Relaxed point defects in ScKTe2 (P63/mmc)

Each is one defect in a periodic cell, named by the atoms that it adds and removes. Nearby atoms may have rearranged, and its site needn't be the most stable one. Unless it was free, the lattice is the bulk crystal's, which may come from another functional.

One Te vacancy (K14Sc14Te27, charge +2), relaxed in r2SCAN:
55
Lattice="8.5943 7.4429 0 -2.1486 11.1644 0 0 0 16.345" pbc="T T T"
Sc 0.054 7.386 0.023
Sc 4.329 7.52 0.025
Sc 2.06 11.156 0.029
Sc 4.298 14.886 0.063
Te 2.175 6.161 1.633
Te 6.506 6.242 1.627
Te -0.061 9.921 1.638
Te 4.312 9.975 1.626
Te 6.444 13.568 1.62
Te 2.088 13.685 1.629
K 2.146 8.686 4.139
K 0.004 5.041 4.2
K 4.322 4.963 4.166
K 6.365 8.648 4.201
K 0.061 12.362 4.203
K 4.289 12.424 4.166
K 6.428 16.101 4.164
Te -0.008 2.483 6.495
Te 2.159 6.211 6.559
Te 6.44 6.195 6.572
Te -0.005 9.906 6.558
Te 4.276 9.936 6.561
Te 2.157 13.648 6.572
Te 6.434 13.652 6.573
Sc 2.156 3.725 8.16
Sc 0.009 7.437 8.18
Sc 4.298 7.457 8.18
Sc 2.136 11.16 8.184
Sc 6.438 11.172 8.163
Sc 4.297 14.889 8.202
Sc 6.445 18.601 8.159
Te 0.015 4.945 9.774
Te 4.293 4.984 9.797
Te 2.15 8.683 9.802
Te 6.463 8.704 9.774
Te -0.021 12.408 9.775
Te 4.288 12.393 9.8
Te 6.471 16.125 9.796
K -0.001 2.488 12.204
K 2.111 6.209 12.217
K 6.51 6.256 12.151
K 4.315 9.883 12.219
K 0.025 9.962 12.216
K 6.465 13.573 12.156
K 2.073 13.673 12.152
Te 4.44 5.06 14.651
Te 4.147 12.475 14.654
Te 6.466 15.963 14.654
Te 2.149 8.685 14.757
Te 0.007 4.868 14.859
Te 6.53 8.736 14.853
Te -0.085 12.463 14.85
Sc 2.433 3.902 16.171
Sc 6.158 11.317 16.173
Sc 6.455 18.282 16.171

One Te vacancy (K14Sc14Te27, charge +1, atomic moments summing to 0.6 μB), relaxed in r2SCAN:
55
Lattice="8.5943 7.4429 0 -2.1486 11.1644 0 0 0 16.345" pbc="T T T"
Sc 0.036 7.407 0.028
Sc 4.325 7.509 0.03
Sc 2.076 11.163 0.03
Sc 4.292 14.879 0.05
Te 2.163 6.158 1.633
Te 6.501 6.237 1.641
Te 4.311 9.96 1.647
Te 6.459 13.569 1.63
Te -0.061 9.925 1.65
Te 2.091 13.671 1.652
K 4.319 4.966 4.121
K 2.141 8.684 4.097
K 4.288 12.426 4.123
K 6.427 16.097 4.124
K 0.009 5.032 4.156
K 6.37 8.651 4.162
K 0.06 12.364 4.167
Te -0.006 2.482 6.499
Te 2.158 6.21 6.556
Te 6.44 6.194 6.571
Te -0.006 9.906 6.557
Te 4.276 9.935 6.559
Te 2.156 13.648 6.571
Te 6.435 13.649 6.571
Sc 2.158 3.726 8.16
Sc 0.009 7.437 8.18
Sc 4.296 7.457 8.179
Sc 2.135 11.16 8.183
Sc 6.437 11.171 8.163
Sc 4.297 14.888 8.203
Sc 6.445 18.599 8.16
Te 0.017 4.945 9.774
Te 4.293 4.986 9.798
Te 2.151 8.682 9.802
Te 6.461 8.702 9.773
Te -0.02 12.41 9.776
Te 4.287 12.392 9.798
Te 6.471 16.124 9.797
K -0.003 2.489 12.244
K 6.519 6.262 12.191
K 6.466 13.563 12.196
K 2.061 13.681 12.196
K 2.11 6.213 12.264
K 4.318 9.883 12.259
K 0.032 9.968 12.257
Te 4.436 5.069 14.641
Te 4.15 12.466 14.639
Te 6.472 15.982 14.638
Te 2.155 8.69 14.747
Te 0.007 4.88 14.844
Te 6.524 8.737 14.838
Te -0.085 12.459 14.832
Sc 2.438 3.886 16.178
Sc 6.159 11.314 16.187
Sc 6.456 18.292 16.178

One Sc vacancy (K14Sc13Te28, charge -3), relaxed in r2SCAN:
55
Lattice="8.5943 7.4429 0 -2.1486 11.1644 0 0 0 16.345" pbc="T T T"
Sc 2.106 3.644 0.009
Sc 4.388 7.44 0.006
Sc -0.043 7.516 0.002
Te 2.143 6.201 1.571
Te 4.323 9.937 1.619
Te 2.151 13.62 1.614
Te 6.424 13.653 1.614
Te 0.01 2.569 1.667
Te 6.345 6.148 1.675
Te 0.089 9.868 1.664
K 6.488 8.662 3.931
K -0.031 12.37 3.933
K 6.444 16.174 3.928
K 4.217 4.918 3.993
K -0.001 5.037 3.99
K 2.221 8.641 3.989
K 4.296 12.406 3.985
Te 0.003 2.482 6.536
Te 6.44 6.204 6.534
Te -0.003 9.917 6.536
Te 4.31 9.924 6.543
Te 2.14 13.632 6.544
Te 6.436 13.654 6.543
Te 2.145 6.201 6.563
Sc 2.15 3.709 8.172
Sc -0.009 7.445 8.172
Sc 4.307 7.448 8.171
Sc -2.147 11.163 8.169
Sc 2.142 11.156 8.166
Sc 6.459 11.159 8.166
Sc 4.298 14.896 8.166
Te 0.014 4.949 9.795
Te 4.306 4.972 9.793
Te 2.141 8.679 9.794
Te 6.45 8.689 9.8
Te 0.011 12.401 9.802
Te 4.304 12.403 9.772
Te 6.448 16.123 9.802
K 4.229 9.963 12.348
K 6.451 13.568 12.348
K 2.235 13.685 12.345
K 0.007 2.429 12.408
K 2.151 6.199 12.353
K 6.482 6.232 12.405
K -0.037 9.943 12.403
Te 0.026 4.951 14.724
Te 4.299 4.986 14.722
Te 2.13 8.668 14.719
Te 6.361 8.736 14.675
Te 0.108 12.457 14.666
Te 6.444 16.036 14.67
Te 4.307 12.403 14.769
Sc 6.495 11.088 16.338
Sc 2.062 11.164 16.334
Sc 4.345 14.965 16.328

One Sc vacancy (K14Sc13Te28, charge -2, atomic moments summing to 0.6 μB), relaxed in r2SCAN:
55
Lattice="8.5943 7.4429 0 -2.1486 11.1644 0 0 0 16.345" pbc="T T T"
Sc -0.029 7.515 0.014
Sc 2.071 11.156 0.005
Te 2.126 6.19 1.576
Te 0.063 9.894 1.649
Te 4.309 9.942 1.614
Te 2.148 13.641 1.619
Te 6.428 13.649 1.621
Te 0.002 2.583 1.655
Te 6.336 6.156 1.668
K 4.219 4.936 4.041
K -0.009 5.028 4.042
K 2.194 8.654 4.02
K 6.48 8.673 3.972
K -0.036 12.386 3.974
K 4.291 12.411 4.025
K 6.437 16.177 3.966
Te 0.002 2.481 6.542
Te 6.44 6.204 6.542
Te -0.004 9.917 6.542
Te 4.307 9.925 6.542
Te 2.142 13.631 6.545
Te 6.435 13.656 6.546
Te 2.145 6.204 6.57
Sc 2.154 3.708 8.172
Sc -0.008 7.445 8.173
Sc 4.308 7.45 8.172
Sc -2.146 11.163 8.169
Sc 2.142 11.153 8.166
Sc 6.458 11.16 8.165
Sc 4.296 14.895 8.167
Te 0.017 4.948 9.792
Te 4.306 4.972 9.793
Te 2.144 8.678 9.795
Te 6.454 8.688 9.795
Te 0.011 12.399 9.796
Te 4.304 12.399 9.768
Te 6.448 16.124 9.794
K 2.16 6.194 12.313
K 4.255 9.949 12.317
K 6.458 13.576 12.294
K 2.233 13.668 12.296
K 0.014 2.426 12.372
K 6.485 6.219 12.364
K -0.028 9.932 12.365
Te 0.023 4.956 14.714
Te 4.302 4.964 14.719
Te 2.141 8.662 14.725
Te 6.388 8.711 14.69
Te 0.117 12.449 14.67
Te 6.448 16.021 14.682
Te 4.325 12.415 14.762
Sc 2.113 3.651 16.341
Sc 4.38 7.449 16.333
Sc 6.48 11.09 16.323
Sc 4.337 14.954 16.342

One interstitial Te atom (K14Sc14Te29, charge -2), relaxed in r2SCAN:
57
Lattice="8.5943 7.4429 0 -2.1486 11.1644 0 0 0 16.345" pbc="T T T"
Sc 8.583 7.44 0.532
Te 0.024 2.818 1.483
Te 6.124 6.016 1.459
Te 2.146 6.205 1.535
Te 0.311 9.776 1.492
Te 4.303 9.945 1.499
Te 2.168 13.643 1.486
Te 6.432 13.636 1.494
Te 8.525 7.412 3.409
K 4.287 12.425 3.976
K 0.015 4.973 4.052
K 4.289 4.965 4.051
K 2.174 8.662 4.054
K 0.383 12.601 4.127
K 6.055 9.006 4.19
K 6.541 15.631 4.16
Te -0.02 2.512 6.597
Te 2.141 6.201 6.558
Te 6.417 6.178 6.594
Te 0.023 9.917 6.597
Te 2.208 13.683 6.649
Te 4.202 9.977 6.672
Te 6.426 13.551 6.665
Sc 8.586 7.441 8.138
Sc 2.116 3.725 8.199
Sc 4.302 7.414 8.198
Sc 0.014 7.46 8.202
Sc 6.446 11.128 8.265
Sc 2.102 11.176 8.264
Sc 4.307 14.913 8.256
Te -0.003 4.973 9.834
Te 4.28 4.958 9.834
Te 6.455 8.642 9.816
Te 2.158 8.677 9.833
Te -0.046 12.418 9.819
Te 6.471 16.152 9.813
Te 4.294 12.411 9.862
K 2.148 6.205 12.223
K -0.013 2.466 12.307
K 6.474 6.206 12.303
K -0.014 9.946 12.298
K 4.384 9.888 12.283
K 2.078 13.592 12.287
K 6.443 13.745 12.29
Te 4.271 4.952 14.543
Te 2.179 8.675 14.547
Te 0.008 5.005 14.559
Te 4.317 12.403 14.57
Te 6.521 8.645 14.76
Te -0.066 12.367 14.753
Te 6.459 16.224 14.771
Sc 2.148 3.751 16.193
Sc 4.278 7.427 16.213
Sc 0.039 7.455 16.218
Sc 2.171 11.161 16.195
Sc 6.468 11.178 16.216
Sc 4.281 14.878 16.186

One interstitial Te atom (K14Sc14Te29, charge -1, atomic moments summing to 0.6 μB), loosely relaxed in r2SCAN:
57
Lattice="8.5943 7.4429 0 -2.1486 11.1644 0 0 0 16.345" pbc="T T T"
Sc 8.49 7.389 0.405
Te 6.03 5.972 1.154
Te 0.068 2.68 1.542
Te 4.298 9.942 1.511
Te 2.12 13.627 1.55
Te 2.133 6.235 1.554
Te 0.191 9.861 1.571
Te 6.409 13.603 1.561
Te 7.709 7.007 3.328
K -0.073 12.35 4.046
K 0.202 4.953 4.089
K 4.531 5.103 4.064
K -1.365 8.165 4.147
K 2.355 8.69 4.072
K 6.398 9.783 4.133
K 4.185 12.536 4.052
Te 0.041 2.499 6.639
Te 2.188 6.222 6.574
Te 0.058 9.941 6.621
Te 6.444 13.56 6.614
Te 2.136 13.671 6.576
Te 6.451 6.197 6.706
Te 4.271 9.95 6.668
Sc 2.172 3.74 8.219
Sc 0.034 7.444 8.208
Sc 4.333 7.426 8.249
Sc -2.141 11.144 8.197
Sc 4.288 14.9 8.216
Sc 6.462 11.145 8.267
Sc 2.153 11.198 8.254
Te 0.019 4.975 9.833
Te 2.151 8.69 9.842
Te -0.004 12.423 9.83
Te 6.478 16.107 9.811
Te 4.302 4.948 9.863
Te 6.488 8.671 9.858
Te 4.311 12.416 9.859
K 2.14 6.209 12.23
K 4.337 9.857 12.236
K 0.013 2.501 12.293
K 6.489 6.186 12.291
K -0.069 9.967 12.251
K 2.097 13.59 12.288
K 6.46 13.692 12.278
Te 4.258 4.948 14.563
Te 0.009 4.992 14.635
Te 2.059 8.721 14.552
Te 4.307 12.307 14.571
Te 6.498 8.669 14.712
Te -0.085 12.363 14.753
Te 6.45 16.166 14.76
Sc 4.147 7.555 16.135
Sc 4.294 14.703 16.147
Sc 2.17 3.742 16.224
Sc 2.118 11.192 16.243
Sc -0.011 7.442 16.28
Sc 6.484 11.139 16.251

One interstitial K atom (K15Sc14Te28, charge +1), relaxed in r2SCAN:
57
Lattice="8.5943 7.4429 0 -2.1486 11.1644 0 0 0 16.345" pbc="T T T"
Te 4.221 9.962 1.547
Te 6.446 13.571 1.546
Te 2.213 13.687 1.547
Te -0.011 2.468 1.637
Te 2.146 6.203 1.623
Te 6.461 6.208 1.637
Te -0.014 9.939 1.638
K 0.029 4.925 4.07
K 4.316 5.009 4.069
K 8.59 7.447 4.071
K 2.099 8.678 4.07
K 6.023 8.925 4.075
K 4.294 12.408 4.07
K 0.411 12.659 4.073
K 6.458 15.646 4.072
Te -0.007 2.467 6.503
Te 2.145 6.202 6.524
Te 6.459 6.213 6.502
Te -0.018 9.938 6.503
Te 4.22 9.957 6.596
Te 6.448 13.57 6.595
Te 2.209 13.692 6.596
Sc 0 0.004 8.173
Sc 2.156 3.738 8.159
Sc 0.01 7.431 8.157
Sc 4.281 7.441 8.157
Sc 6.434 11.13 8.197
Sc 2.121 11.193 8.199
Sc 4.332 14.899 8.198
Te 0.01 4.951 9.766
Te 4.307 4.976 9.769
Te 2.138 8.682 9.768
Te 6.441 8.658 9.775
Te -0.017 12.427 9.779
Te 4.301 12.405 9.802
Te 6.478 16.135 9.776
K -0.023 2.486 12.24
K 2.149 6.201 12.239
K 6.462 6.18 12.24
K 0.018 9.945 12.24
K 4.287 9.908 12.242
K 6.469 13.644 12.242
K 2.142 13.665 12.242
Te 0.015 4.952 14.717
Te 4.304 4.979 14.715
Te 2.138 8.679 14.715
Te 6.439 8.655 14.706
Te -0.019 12.43 14.703
Te 4.301 12.407 14.681
Te 6.48 16.134 14.707
Sc 0.001 0.003 16.311
Sc 2.155 3.737 16.333
Sc 0.011 7.433 16.333
Sc 4.282 7.441 16.334
Sc 6.436 11.132 16.282
Sc 2.122 11.191 16.279
Sc 4.331 14.899 16.282

One interstitial Sc atom (K14Sc15Te28, charge +3), loosely relaxed in r2SCAN:
57
Lattice="8.5943 7.4429 0 -2.1486 11.1644 0 0 0 16.345" pbc="T T T"
Sc 0.002 12.401 1.213
Te -0.129 2.534 1.623
Te 6.391 6.178 1.62
Te 2.139 6.261 1.622
Te 0.006 9.78 1.633
Te 4.34 9.918 1.614
Te 6.439 13.648 1.571
Te 2.271 13.716 1.634
K -0.014 4.993 4.222
K 4.285 4.98 4.239
K 2.168 8.688 4.24
K 6.431 8.663 4.239
K 4.327 12.398 4.227
K 6.418 16.101 4.219
K -0.003 12.404 4.54
Te -0.039 2.507 6.602
Te 2.142 6.198 6.573
Te 6.447 6.202 6.573
Te -0.01 9.879 6.6
Te 4.289 9.932 6.574
Te 6.441 13.646 6.588
Te 2.188 13.66 6.6
Sc 2.159 3.729 8.19
Sc 0.002 7.414 8.201
Sc 4.298 7.444 8.175
Sc 8.582 7.445 8.194
Sc 2.15 11.154 8.195
Sc 6.42 11.176 8.204
Sc 4.32 14.902 8.205
Te 0.009 4.943 9.8
Te 4.307 4.974 9.787
Te 2.154 8.671 9.786
Te 6.437 8.684 9.79
Te 0.002 12.406 9.794
Te 4.286 12.412 9.805
Te 6.465 16.136 9.802
K -0.01 2.453 12.13
K 2.16 6.19 12.12
K 6.456 6.212 12.118
K 0.029 9.934 12.126
K 4.278 9.918 12.116
K 6.456 13.647 12.098
K 2.125 13.671 12.131
Te -0.033 4.954 14.639
Te 6.385 8.721 14.645
Te 4.311 12.451 14.628
Te 6.479 16.103 14.636
Te 4.359 4.996 14.655
Te 2.138 8.622 14.653
Te 0.005 12.406 14.862
Sc 2.178 4.091 16.186
Sc 8.254 7.286 16.175
Sc 2.457 10.956 16.164
Sc -0.02 7.349 16.261
Sc 4.3 7.449 16.302
Sc 6.367 11.232 16.263
Sc 4.387 14.921 16.257

One interstitial Sc atom (K14Sc15Te28, charge +2, atomic moments summing to 0.8 μB), loosely relaxed in r2SCAN:
57
Lattice="8.5943 7.4429 0 -2.1486 11.1644 0 0 0 16.345" pbc="T T T"
Sc 0.057 12.355 1.189
Te -0.095 2.53 1.626
Te 2.137 6.248 1.622
Te 6.393 6.184 1.611
Te 4.331 9.926 1.622
Te 6.449 13.627 1.574
Te -0.079 9.719 1.677
Te 2.286 13.774 1.662
K -0.015 4.994 4.172
K 4.286 4.999 4.203
K 2.168 8.695 4.184
K 6.436 8.67 4.188
K 4.328 12.39 4.176
K 6.389 16.086 4.186
K -0.01 12.405 4.497
Te -0.037 2.507 6.598
Te 2.141 6.2 6.569
Te 6.447 6.208 6.575
Te -0.013 9.882 6.595
Te 4.288 9.932 6.572
Te 6.44 13.64 6.584
Te 2.186 13.66 6.594
Sc 2.159 3.729 8.188
Sc 0.002 7.413 8.199
Sc 4.296 7.445 8.174
Sc 8.582 7.446 8.194
Sc 2.149 11.153 8.193
Sc 6.419 11.174 8.203
Sc 4.321 14.902 8.204
Te 0.011 4.942 9.8
Te 4.305 4.972 9.789
Te 2.154 8.672 9.784
Te 6.436 8.686 9.792
Te 0.001 12.405 9.793
Te 4.286 12.41 9.802
Te 6.468 16.136 9.803
K 6.464 13.644 12.134
K -0.004 2.448 12.179
K 2.157 6.194 12.16
K 6.46 6.211 12.154
K 0.038 9.937 12.181
K 4.275 9.92 12.165
K 2.123 13.663 12.18
Te -0.019 4.945 14.647
Te 6.391 8.701 14.647
Te 4.341 12.459 14.616
Te 6.476 16.096 14.635
Te 4.363 5 14.663
Te 2.14 8.613 14.654
Te -0.02 12.425 14.783
Sc 2.186 4.059 16.193
Sc 8.321 7.298 16.198
Sc 2.363 11.046 16.179
Sc -0.009 7.366 16.26
Sc 4.296 7.48 16.307
Sc 6.356 11.207 16.264
Sc 4.378 14.908 16.265

Te in place of one K atom (K13Sc14Te29, charge +1), relaxed in r2SCAN:
56
Lattice="8.5943 7.4429 0 -2.1486 11.1644 0 0 0 16.345" pbc="T T T"
Sc 4.146 7.374 0.005
Te 6.445 6.28 1.498
Te 0.025 2.465 1.605
Te 2.103 6.16 1.594
Te 0.047 9.891 1.634
Te 4.343 9.871 1.555
Te 2.196 13.64 1.645
Te 6.46 13.655 1.614
K -0.009 4.941 4.082
K 4.345 4.997 4.086
K 2.205 8.656 4.079
K 6.481 8.673 4.082
K 4.332 12.335 4.081
K 0.027 12.401 4.08
K 6.403 16.176 4.083
Te 0.048 9.894 6.526
Te 2.194 13.643 6.517
Te 6.457 13.661 6.547
Te 0.025 2.468 6.556
Te 2.107 6.169 6.569
Te 4.343 9.873 6.606
Te 6.443 6.278 6.658
Sc 2.197 3.65 8.167
Sc 4.148 7.379 8.161
Sc -0.022 7.458 8.189
Sc -2.005 11.154 8.172
Sc 2.187 11.168 8.167
Sc 6.474 11.21 8.168
Sc 4.306 14.893 8.178
Te 0.043 4.879 9.822
Te 4.317 4.964 9.801
Te 2.124 8.667 9.815
Te 0.065 12.396 9.769
Te 4.317 12.408 9.783
Te 6.472 16.115 9.797
Te 6.613 8.745 9.916
K 2.141 6.139 12.255
K 6.478 6.18 12.254
K -0.085 10.024 12.255
K 4.18 9.967 12.254
Te 7.651 10.238 12.251
K 6.452 13.609 12.253
K 2.077 13.659 12.254
Te 6.616 8.744 14.588
Te 0.045 4.875 14.687
Te 4.32 4.961 14.709
Te 2.127 8.661 14.692
Te 0.066 12.392 14.738
Te 4.319 12.405 14.725
Te 6.471 16.112 14.708
Sc 2.199 3.645 16.34
Sc -0.022 7.454 16.313
Sc -2.004 11.151 16.335
Sc 2.187 11.163 16.34
Sc 6.475 11.205 16.338
Sc 4.308 14.889 16.331

Te in place of one K atom (K13Sc14Te29, charge -1), loosely relaxed in r2SCAN:
56
Lattice="8.5943 7.4429 0 -2.1486 11.1644 0 0 0 16.345" pbc="T T T"
Sc -0.018 7.435 0.027
Sc 4.308 7.47 0.043
Sc 4.274 14.887 0.024
Sc 2.133 3.79 0.103
Sc 8.53 7.442 0.104
Sc 2.149 11.132 0.056
Sc 6.445 11.171 0.066
Te -0.04 2.51 1.716
Te 6.402 6.179 1.69
Te 2.135 6.253 1.683
Te -0.028 9.909 1.667
Te 4.277 9.94 1.681
Te 2.152 13.644 1.662
Te 6.408 13.671 1.658
K 4.227 4.942 4.071
K -0.051 5.022 4.073
K 2.109 8.746 4.069
K 6.385 8.686 4.07
K -0.029 12.417 4.078
K 4.273 12.436 4.083
K 6.425 16.146 4.082
Te -0.084 2.53 6.436
Te 6.341 6.184 6.47
Te 2.102 6.302 6.466
Te -0.047 9.943 6.511
Te 4.256 9.95 6.492
Te 2.116 13.653 6.519
Te 6.382 13.691 6.51
Sc 2.09 3.873 8.026
Sc 8.443 7.43 8.034
Sc -0.061 7.475 8.137
Sc 4.266 7.482 8.144
Sc 2.167 11.128 8.121
Sc 6.425 11.191 8.1
Sc 4.243 14.891 8.153
Te -0.128 12.494 9.392
Te -0.044 4.987 9.679
Te 4.269 5 9.744
Te 6.409 8.726 9.683
Te 2.123 8.684 9.783
Te 4.264 12.401 9.76
Te 6.401 16.15 9.753
Te 1.301 1.72 12.117
K 2.074 5.838 12.264
K 6.69 6.475 12.264
K 0.045 9.736 12.305
K 4.39 9.886 12.274
K 6.493 13.537 12.267
K 2.323 13.733 12.299
Te 2.164 8.655 14.746
Te -0.015 4.95 14.819
Te 4.31 4.997 14.768
Te 6.446 8.714 14.827
Te 4.294 12.388 14.769
Te 6.428 16.122 14.767
Te -0.046 12.436 15.054

Te in place of one K atom (K13Sc14Te29, charge -3), relaxed in r2SCAN:
56
Lattice="8.5943 7.4429 0 -2.1486 11.1644 0 0 0 16.345" pbc="T T T"
Sc 0.042 7.428 0.038
Sc 4.315 7.44 0.033
Sc 2.117 11.159 0.002
Sc 4.305 14.876 0.007
Sc 2.145 3.732 0.085
Sc 6.449 11.149 0.092
Sc 6.444 18.584 0.087
Te 0.012 2.461 1.742
Te 6.444 6.14 1.68
Te 2.19 6.208 1.698
Te 0.019 9.898 1.686
Te 4.267 9.925 1.666
Te 2.175 13.625 1.658
Te 6.44 13.657 1.667
K 4.311 4.92 4.083
K 0.022 4.999 4.082
K 6.409 8.639 4.084
K 2.166 8.681 4.084
K 0.056 12.377 4.081
K 4.324 12.401 4.084
K 6.459 16.13 4.085
Te 0.018 2.466 6.421
Te 6.451 6.149 6.489
Te 2.203 6.214 6.458
Te 0.03 9.912 6.473
Te 4.282 9.93 6.506
Te 2.183 13.631 6.506
Te 6.451 13.658 6.497
Sc 2.151 3.741 8.074
Sc 0.055 7.44 8.113
Sc 4.327 7.448 8.136
Sc -2.139 11.148 8.076
Sc 6.461 11.157 8.079
Sc 2.127 11.168 8.156
Sc 4.313 14.882 8.154
Te 0.045 4.968 9.566
Te 6.509 8.668 9.568
Te -0.004 12.42 9.672
Te 4.331 4.971 9.779
Te 2.17 8.674 9.809
Te 4.297 12.404 9.757
Te 6.476 16.103 9.761
K -0.088 10.103 12.249
K 1.975 5.944 12.255
K 6.587 6.454 12.252
K 4.509 9.904 12.253
Te 7.917 10.276 12.251
K 6.536 13.452 12.251
K 1.975 13.642 12.253
Te 4.32 4.963 14.726
Te 2.158 8.663 14.694
Te 6.467 16.103 14.739
Te -0.016 12.414 14.83
Te 4.29 12.399 14.752
Te 0.03 4.945 14.936
Te 6.49 8.656 14.945

Te in place of one K atom (K13Sc14Te29, charge -2, atomic moments summing to 0.6 μB), relaxed in r2SCAN:
56
Lattice="8.5943 7.4429 0 -2.1486 11.1644 0 0 0 16.345" pbc="T T T"
Sc 0.031 7.439 0.036
Sc 4.294 7.433 0.039
Sc 2.13 11.155 0.004
Sc 4.306 14.875 0.002
Sc 2.162 3.713 0.067
Sc -2.137 11.144 0.075
Sc 6.443 11.149 0.089
Te 0.017 2.46 1.722
Te 2.174 6.195 1.673
Te 6.443 6.156 1.665
Te 0.019 9.901 1.676
Te 4.27 9.918 1.662
Te 2.179 13.625 1.653
Te 6.441 13.657 1.657
K 4.312 4.933 4.081
K 0.024 4.993 4.081
K 6.425 8.649 4.081
K 2.166 8.667 4.081
K 0.052 12.38 4.079
K 4.322 12.394 4.081
K 6.455 16.135 4.081
Te 0.023 2.468 6.442
Te 2.187 6.206 6.486
Te 6.452 6.166 6.503
Te 0.03 9.918 6.483
Te 4.282 9.925 6.503
Te 2.186 13.634 6.51
Te 6.446 13.666 6.5
Sc 2.167 3.725 8.094
Sc 4.309 7.443 8.128
Sc 0.042 7.454 8.115
Sc -2.124 11.153 8.092
Sc 6.455 11.165 8.075
Sc 2.141 11.164 8.158
Sc 4.314 14.881 8.162
Te 0.037 4.977 9.569
Te 6.482 8.669 9.586
Te 0.01 12.413 9.686
Te 4.334 4.976 9.78
Te 2.168 8.664 9.806
Te 4.303 12.398 9.757
Te 6.478 16.107 9.764
K -0.062 10.075 12.25
Te 7.904 10.297 12.25
K 6.522 13.491 12.249
K 1.988 5.946 12.253
K 6.594 6.446 12.256
K 4.465 9.902 12.259
K 2.015 13.642 12.255
Te 4.324 4.966 14.729
Te 2.153 8.655 14.699
Te 6.47 16.102 14.74
Te -0.004 12.405 14.819
Te 4.297 12.392 14.754
Te 0.023 4.948 14.923
Te 6.462 8.648 14.938

Te in place of one Sc atom (K14Sc13Te29, charge +1), relaxed in r2SCAN:
56
Lattice="8.5943 7.4429 0 -2.1486 11.1644 0 0 0 16.345" pbc="T T T"
Sc 4.263 14.841 0
Te -0.001 2.531 1.599
Te 2.136 6.19 1.645
Te 6.398 6.183 1.601
Te 0.053 9.908 1.614
Te 4.298 9.918 1.618
Te 2.157 13.65 1.621
Te 6.446 13.637 1.625
K 2.175 8.681 4.15
K 6.449 8.684 4.116
K 0 12.414 4.117
K 4.295 12.403 4.111
K 6.442 16.126 4.114
K 4.286 4.943 4.15
K -0.02 4.977 4.154
Te -0.002 2.478 6.545
Te 6.442 6.207 6.543
Te -0.005 9.924 6.54
Te 4.304 9.929 6.549
Te 2.145 13.635 6.549
Te 2.145 6.202 6.551
Te 6.432 13.652 6.551
Sc 0 0 8.162
Sc 2.153 3.716 8.163
Sc -0.005 7.442 8.161
Sc 4.299 7.45 8.163
Sc 2.147 11.157 8.163
Sc 6.452 11.167 8.164
Sc 4.291 14.892 8.163
Te 0.013 4.957 9.774
Te 4.299 4.973 9.775
Te 2.144 8.679 9.775
Te 6.453 8.687 9.783
Te 0.004 12.399 9.782
Te 4.301 12.405 9.768
Te 6.446 16.129 9.778
K 0.004 2.485 12.212
K 2.151 6.205 12.211
K 6.443 6.195 12.208
K -0.002 9.92 12.208
K 4.272 9.929 12.174
K 6.465 13.631 12.168
K 2.162 13.664 12.172
Te 0 4.974 14.698
Te 4.286 4.956 14.701
Te 2.151 8.691 14.707
Te 6.397 8.7 14.708
Te 0.044 12.421 14.725
Te 4.312 12.421 14.682
Te 6.448 16.079 14.725
Sc 2.179 3.769 16.324
Sc 0.023 7.396 16.337
Sc 4.24 7.447 16.326
Te 8.591 7.443 16.335
Sc 2.212 11.158 16.343
Sc 6.426 11.214 16.332

Te in place of one Sc atom (K14Sc13Te29, charge -1), relaxed in r2SCAN:
56
Lattice="8.5943 7.4429 0 -2.1486 11.1644 0 0 0 16.345" pbc="T T T"
Te -2.141 11.165 0.006
Sc 6.456 11.177 0.003
Sc 4.23 7.383 0.12
Sc 4.212 14.898 0.111
Te 0.086 9.934 1.545
Te 0.06 2.531 1.564
Te 2.028 6.161 1.633
Te 4.293 9.958 1.619
Te 2.089 13.569 1.614
Te 6.431 13.637 1.644
Te 6 5.949 1.883
K 6.453 8.632 3.975
K 6.409 16.176 3.978
K -0.068 4.952 4.096
K 2.17 8.66 4.057
K -0.03 12.359 4.055
K 4.279 12.433 4.052
K 4.042 4.816 4.19
Te -0.003 2.471 6.531
Te 6.435 6.21 6.543
Te -0.01 9.907 6.543
Te 4.308 9.929 6.528
Te 6.432 13.672 6.544
Te 2.117 6.218 6.581
Te 2.145 13.608 6.573
Sc 0.003 0.003 8.168
Sc 2.151 3.708 8.172
Sc -0.011 7.444 8.185
Sc 4.304 7.469 8.162
Sc 2.147 11.143 8.176
Sc 6.463 11.17 8.151
Sc 4.299 14.906 8.165
Te 0.017 4.941 9.792
Te 4.304 5.004 9.764
Te 2.142 8.684 9.808
Te 6.461 8.706 9.791
Te 0.015 12.407 9.791
Te 4.337 12.394 9.754
Te 6.455 16.142 9.805
K 2.405 13.792 12.146
K 6.517 13.662 12.242
K 2.169 6.177 12.282
K 6.48 6.253 12.284
K 4.284 9.945 12.283
K 0.035 2.437 12.351
K -0.005 9.981 12.356
Te 0.438 12.662 14.447
Te 0.013 4.972 14.689
Te 4.355 5.039 14.718
Te 2.149 8.649 14.712
Te 4.419 12.449 14.701
Te 6.37 8.672 14.796
Te 6.391 16.082 14.778
Sc 2.235 3.712 16.222
Sc 2.216 11.227 16.207
Sc -0.01 7.426 16.332
